Relaxed crystal structures

GeW2O8 (P2/c), relaxed in HSE06:
{"group": "P2/c", "cell": {"a": 4.882, "b": 5.638, "c": 10.145, "beta": 118.28}, "sites": [["Ge", "2e", 0, 0.1708, 0.25], ["W", "4g", 0.2217, 0.3174, 0.9868], ["O", "4g", 0.1757, 0.3847, 0.615], ["O", "4g", 0.2091, 0.1601, 0.1389], ["O", "4g", 0.2473, 0.0837, 0.8758], ["O", "4g", 0.305, 0.3911, 0.3887]]}

PbW2O8 (P2/c), relaxed in HSE06:
{"group": "P2/c", "cell": {"a": 4.987, "b": 5.922, "c": 10.787, "beta": 116.06}, "sites": [["Pb", "2e", 0, 0.1748, 0.25], ["W", "4g", 0.2228, 0.3257, 0.9833], ["O", "4g", 0.1574, 0.3968, 0.6087], ["O", "4g", 0.2241, 0.1594, 0.1252], ["O", "4g", 0.2579, 0.1098, 0.879], ["O", "4g", 0.3309, 0.4006, 0.4]]}

SnMo2O8 (P2/c), relaxed in HSE06:
{"group": "P2/c", "cell": {"a": 4.925, "b": 5.833, "c": 10.545, "beta": 116.95}, "sites": [["Sn", "2e", 0, 0.1827, 0.25], ["Mo", "4g", 0.2218, 0.314, 0.9791], ["O", "4g", 0.1553, 0.3849, 0.6126], ["O", "4g", 0.221, 0.1662, 0.1276], ["O", "4g", 0.2582, 0.0932, 0.8756], ["O", "4g", 0.3195, 0.3989, 0.3961]]}

GeMo2O8 (P2/c), relaxed in HSE06:
{"group": "P2/c", "cell": {"a": 4.852, "b": 5.652, "c": 10.118, "beta": 118.06}, "sites": [["Ge", "2e", 0, 0.1853, 0.25], ["Mo", "4g", 0.2187, 0.3087, 0.9812], ["O", "4g", 0.1686, 0.3772, 0.6163], ["O", "4g", 0.2107, 0.1655, 0.1374], ["O", "4g", 0.2507, 0.0773, 0.8742], ["O", "4g", 0.3034, 0.3946, 0.3887]]}

Mo2SiO8 (P2/c), relaxed in HSE06:
{"group": "P2/c", "cell": {"a": 4.793, "b": 5.54, "c": 9.882, "beta": 118.71}, "sites": [["Si", "2e", 0, 0.1817, 0.25], ["Mo", "4g", 0.2191, 0.3064, 0.983], ["O", "4g", 0.1763, 0.3728, 0.6183], ["O", "4g", 0.2032, 0.1676, 0.1428], ["O", "4g", 0.2441, 0.0668, 0.8725], ["O", "4g", 0.291, 0.3897, 0.3838]]}

GeMo2O8 (P2/c), relaxed in r2SCAN:
{"group": "P2/c", "cell": {"a": 4.85, "b": 5.656, "c": 10.148, "beta": 118.23}, "sites": [["Ge", "2e", 0, 0.1826, 0.25], ["Mo", "4g", 0.2189, 0.3084, 0.9814], ["O", "4g", 0.1732, 0.3785, 0.6171], ["O", "4g", 0.2105, 0.1614, 0.1374], ["O", "4g", 0.254, 0.077, 0.8732], ["O", "4g", 0.3025, 0.3943, 0.3876]]}
